Relaxed crystal structures

Lu2Sn2O7 (Fd-3m), relaxed in HSE06:
{"group": "Fd-3m", "origin": 2, "cell": {"a": 10.3}, "sites": [["Lu", "16c", 0, 0, 0], ["Sn", "16d", 0.5, 0.5, 0.5], ["O", "8a", 0.125, 0.125, 0.125], ["O", "48f", 0.4107, 0.125, 0.125]]}

In2Ge2O7 (C2/m), relaxed in HSE06:
{"group": "C2/m", "cell": {"a": 6.677, "b": 8.838, "c": 4.951, "beta": 102.6}, "sites": [["In", "4g", 0, 0.308, 0], ["Ge", "4i", 0.2336, 0, 0.4056], ["O", "2c", 0, 0, 0.5], ["O", "4i", 0.4091, 0, 0.7257], ["O", "8j", 0.2387, 0.1646, 0.2095]]}

In2Ge2O7 (C2/m), relaxed in HSEsol:
{"group": "C2/m", "cell": {"a": 6.612, "b": 8.771, "c": 4.917, "beta": 102.35}, "sites": [["In", "4g", 0, 0.3076, 0], ["Ge", "4i", 0.2353, 0, 0.4059], ["O", "2c", 0, 0, 0.5], ["O", "4i", 0.4109, 0, 0.726], ["O", "8j", 0.2394, 0.1653, 0.21]]}

Ga2Ge2O7 (C2/m), relaxed in HSE06:
{"group": "C2/m", "cell": {"a": 6.095, "b": 8.476, "c": 4.889, "beta": 101.62}, "sites": [["Ga", "4g", 0, 0.3088, 0], ["Ge", "4i", 0.2492, 0, 0.3935], ["O", "2c", 0, 0, 0.5], ["O", "4i", 0.4294, 0, 0.7339], ["O", "8j", 0.2358, 0.176, 0.2001]]}

Ca2Sb2O7 (Imma), relaxed in HSE06:
{"group": "Imma", "cell": {"a": 7.302, "b": 10.221, "c": 7.477}, "sites": [["Ca", "4a", 0, 0, 0], ["Ca", "4d", 0.25, 0.25, 0.75], ["Sb", "4b", 0, 0, 0.5], ["Sb", "4c", 0.25, 0.25, 0.25], ["O", "4e", 0, 0.25, 0.1541], ["O", "8h", 0, 0.4065, 0.728], ["O", "16j", 0.2077, 0.3818, 0.4356]]}

Mg2As2O7 (C2/m), relaxed in HSE06:
{"group": "C2/m", "cell": {"a": 6.549, "b": 8.547, "c": 4.781, "beta": 103.45}, "sites": [["Mg", "4g", 0, 0.3113, 0], ["As", "4i", 0.234, 0, 0.4006], ["O", "2c", 0, 0, 0.5], ["O", "4i", 0.4028, 0, 0.7233], ["O", "8j", 0.2327, 0.1629, 0.2088]]}

Ca2As2O7 (Imma), relaxed in HSE06:
{"group": "Imma", "cell": {"a": 6.916, "b": 9.617, "c": 7.146}, "sites": [["Ca", "4a", 0, 0, 0], ["Ca", "4d", 0.25, 0.25, 0.75], ["As", "4b", 0, 0, 0.5], ["As", "4c", 0.25, 0.25, 0.25], ["O", "4e", 0, 0.25, 0.1542], ["O", "8h", 0, 0.4117, 0.7155], ["O", "16j", 0.2033, 0.3808, 0.4295]]}

Lu2Sn2O7 (Imma), relaxed in HSE06:
{"group": "Imma", "cell": {"a": 7.264, "b": 10.302, "c": 7.371}, "sites": [["Lu", "4a", 0, 0, 0], ["Lu", "4d", 0.25, 0.25, 0.75], ["Sn", "4b", 0, 0, 0.5], ["Sn", "4c", 0.25, 0.25, 0.25], ["O", "4e", 0, 0.25, 0.149], ["O", "8h", 0, 0.3917, 0.7489], ["O", "16j", 0.2192, 0.3817, 0.4555]]}

Lu2Sn2O7 (P41212), relaxed in HSE06:
{"group": "P4_12_12", "cell": {"a": 7.142, "c": 12.217}, "sites": [["Lu", "8b", 0.8614, 0.3766, 0.1364], ["Sn", "8b", 0.8963, 0.1279, 0.5949], ["O", "4a", 0.3389, 0.3389, 0], ["O", "8b", 0.0917, 0.9306, 0.5871], ["O", "8b", 0.0882, 0.3257, 0.5738], ["O", "8b", 0.6387, 0.152, 0.545]]}
